Relaxed structures: GaTe on MoSe2

In the stack, the two sheets are strained by up to about 3% to share a cell.

The stack (Ga18Mo13Se26Te18), relaxed in r2SCAN+rVV10:
75
Lattice="12.0613 0 0 -6.0307 10.4454 0 0 0 25.9491" pbc="T T F"
Se 6.953 0.269 7.011
Se 3.713 1.07 7.013
Se 0.468 1.875 7.001
Se 9.277 2.683 7.006
Se 6.03 3.483 7.015
Se 2.785 4.287 7.014
Se -0.462 5.093 7.013
Se 8.352 5.891 7.015
Se 5.102 6.692 7.012
Se 1.852 7.5 7.014
Se -1.392 8.302 7.017
Se -4.637 9.1 7.006
Se 4.171 9.909 6.999
Mo 8.813 0.808 8.647
Mo -0.922 3.213 8.649
Mo 6.029 10.443 8.641
Mo 5.566 1.609 8.662
Mo 2.322 2.408 8.655
Mo 7.888 4.018 8.66
Mo 4.639 4.82 8.664
Mo 1.394 5.625 8.663
Mo -1.854 6.427 8.665
Mo 6.956 7.228 8.658
Mo 3.708 8.037 8.652
Mo 0.462 8.842 8.663
Mo -2.786 9.638 8.659
Se 6.963 0.276 10.306
Se 3.708 1.064 10.308
Se 0.466 1.864 10.288
Se 9.29 2.68 10.295
Se 6.034 3.483 10.314
Se 2.783 4.28 10.311
Se -0.457 5.082 10.309
Se 8.35 5.892 10.313
Se 5.095 6.701 10.306
Se 1.856 7.507 10.309
Se -1.395 8.303 10.315
Se -4.651 9.103 10.297
Se 4.173 9.918 10.285
Te 0.306 2.5 13.991
Te 4.331 2.495 13.979
Te 8.342 2.489 13.982
Te -1.704 5.977 13.967
Te 2.32 5.971 13.974
Te 6.345 5.971 13.974
Te 0.31 9.448 13.976
Te 4.334 9.447 13.995
Te -3.701 9.459 13.985
Ga 0.312 0.172 15.267
Ga 4.335 0.17 15.27
Ga 8.347 0.171 15.266
Ga -1.707 3.66 15.261
Ga 2.32 3.657 15.268
Ga 6.342 3.655 15.267
Ga -3.707 7.129 15.263
Ga 0.306 7.129 15.263
Ga 4.332 7.126 15.267
Ga 0.31 0.171 17.691
Ga 4.333 0.17 17.695
Ga 8.351 0.17 17.689
Ga -1.704 3.656 17.684
Ga 2.32 3.653 17.691
Ga 6.343 3.654 17.69
Ga -3.709 7.13 17.687
Ga 0.309 7.13 17.687
Ga 4.33 7.132 17.69
Te 0.307 2.493 18.968
Te 4.331 2.493 18.972
Te 8.352 2.492 18.971
Te -1.7 5.973 18.972
Te 2.319 5.974 18.972
Te 6.342 5.974 18.972
Te -3.71 9.453 18.97
Te 0.312 9.452 18.971
Te 4.331 9.455 18.969

The stack (Ga18Mo13Se26Te18), relaxed in r2SCAN+rVV10:
75
Lattice="12.0613 0 0 6.0307 10.4454 0 0 0 25.9492" pbc="T T F"
Se 6.953 0.269 7.011
Se 3.713 1.07 7.013
Se 12.53 1.875 7.001
Se 9.277 2.683 7.005
Se 6.03 3.483 7.015
Se 2.785 4.287 7.014
Se 11.6 5.093 7.013
Se 8.352 5.891 7.015
Se 5.102 6.692 7.012
Se 13.913 7.5 7.014
Se 10.67 8.301 7.017
Se 7.424 9.1 7.006
Se 16.233 9.909 6.999
Mo 8.813 0.808 8.646
Mo 11.139 3.213 8.649
Mo 6.03 10.443 8.641
Mo 5.566 1.609 8.662
Mo 2.322 2.408 8.655
Mo 7.888 4.018 8.66
Mo 4.639 4.82 8.664
Mo 13.456 5.625 8.663
Mo 10.207 6.427 8.665
Mo 6.956 7.228 8.658
Mo 15.769 8.037 8.652
Mo 12.523 8.842 8.663
Mo 9.275 9.638 8.659
Se 6.964 0.277 10.305
Se 3.708 1.064 10.308
Se 12.527 1.864 10.287
Se 9.291 2.68 10.294
Se 6.034 3.483 10.314
Se 2.783 4.28 10.311
Se 11.605 5.082 10.308
Se 8.35 5.892 10.312
Se 5.094 6.701 10.306
Se 13.917 7.507 10.309
Se 10.666 8.303 10.315
Se 7.41 9.103 10.297
Se 16.234 9.918 10.284
Te 4.331 2.495 13.979
Te 8.342 2.489 13.981
Te 12.367 2.501 13.991
Te 6.345 5.971 13.974
Te 10.357 5.977 13.966
Te 14.381 5.971 13.973
Te 12.371 9.448 13.975
Te 16.395 9.447 13.995
Te 8.361 9.459 13.985
Ga 0.312 0.173 15.267
Ga 4.335 0.17 15.27
Ga 8.347 0.171 15.266
Ga 2.32 3.658 15.268
Ga 6.343 3.655 15.267
Ga 10.354 3.661 15.26
Ga 4.332 7.125 15.267
Ga 8.355 7.128 15.263
Ga 12.367 7.129 15.262
Ga 0.311 0.171 17.692
Ga 4.333 0.17 17.696
Ga 8.351 0.171 17.691
Ga 2.32 3.653 17.693
Ga 6.343 3.654 17.691
Ga 10.357 3.656 17.685
Ga 4.33 7.132 17.692
Ga 8.352 7.13 17.688
Ga 12.37 7.13 17.688
Te 4.331 2.493 18.973
Te 8.352 2.492 18.971
Te 12.368 2.493 18.969
Te 6.341 5.974 18.973
Te 10.361 5.973 18.973
Te 14.38 5.974 18.973
Te 8.351 9.453 18.97
Te 12.373 9.452 18.972
Te 16.392 9.454 18.969
